Relaxed structures: Al0.5Ga0.5As0.9375P0.0625/GaAs on GaAs(001)

Each layer is strained to the substrate's lattice, and an alloy is one quasirandom cell.

A superlattice of the two layers (Al14As47Ga34P), relaxed in r2SCAN:
96
Lattice="7.9917 0 0 0 7.9917 0 0 0 33.8774" pbc="T T T"
Al 3.996 -0.001 0.704
Ga 3.994 3.996 0.697
Al 7.991 3.999 0.694
Al 0 7.99 0.698
As 1.998 0.005 2.113
As 5.994 0.003 2.114
As 1.996 3.991 2.112
As 5.994 3.993 2.113
Al 2.002 1.999 3.535
Al 5.99 1.999 3.531
Ga 2 5.992 3.525
Al 5.993 5.992 3.519
As 0 1.997 4.936
As 3.998 5.994 4.936
As 7.989 5.995 4.933
As 3.996 1.998 4.954
Ga 0.001 3.999 6.348
Al 0 7.99 6.347
Ga 3.994 4.007 6.362
Ga 3.994 7.981 6.365
As 1.99 4.004 7.769
As 6.001 4.002 7.768
As 1.988 7.984 7.769
As 6.003 7.985 7.768
Ga 1.998 1.999 9.168
Al 5.996 1.998 9.167
Ga 1.957 5.992 9.199
Ga 6.035 5.992 9.196
As -0.001 1.998 10.58
As 3.998 1.996 10.578
P 0 5.995 10.57
As 3.996 5.995 10.574
Al 0.001 4.044 11.938
Al 0.002 7.944 11.942
Ga 3.993 4 11.986
Al 3.994 7.988 11.989
As 1.983 4.003 13.381
As 6.009 4.003 13.38
As 1.986 7.983 13.38
As 6.006 7.984 13.378
Al 1.988 1.997 14.791
Al 6.004 1.997 14.787
Ga 1.998 5.992 14.809
Al 5.993 5.994 14.798
As 0 1.999 16.212
As 3.997 1.998 16.192
As 3.999 5.994 16.215
As 7.988 5.993 16.217
Ga 0.002 0.001 17.631
Ga 3.995 0.005 17.624
Ga 0.002 3.995 17.632
Ga 3.995 3.991 17.623
As 2 0.002 19.041
As 5.992 0.001 19.04
As 2 3.994 19.041
As 5.992 3.995 19.04
Ga 1.999 1.998 20.456
Ga 5.993 1.998 20.454
Ga 2 5.994 20.452
Ga 5.992 5.994 20.452
As 0 1.998 21.867
As 3.996 1.998 21.868
As 0 5.994 21.864
As 3.996 5.994 21.867
Ga 0 0 23.279
Ga 3.996 0 23.28
Ga 0 3.997 23.279
Ga 3.996 3.996 23.28
As 1.997 0 24.692
As 5.994 0 24.692
As 1.997 3.996 24.692
As 5.994 3.996 24.692
Ga 1.997 1.998 26.104
Ga 5.994 1.998 26.104
Ga 1.998 5.994 26.104
Ga 5.994 5.994 26.104
As 0 1.998 27.516
As 3.996 1.998 27.514
As 0 5.994 27.516
As 3.996 5.994 27.516
Ga 0 0 28.929
Ga 3.996 0.001 28.927
Ga 0 3.996 28.928
Ga 3.996 3.996 28.927
As 1.999 0.001 30.339
As 5.992 0.001 30.34
As 1.998 3.996 30.337
As 5.994 3.995 30.338
Ga 2 5.993 31.748
Ga 5.991 5.993 31.748
Ga 1.997 2 31.751
Ga 5.994 2 31.753
As 0.001 1.998 33.168
As 3.995 1.995 33.165
As 0 5.995 33.163
As 3.996 5.997 33.165
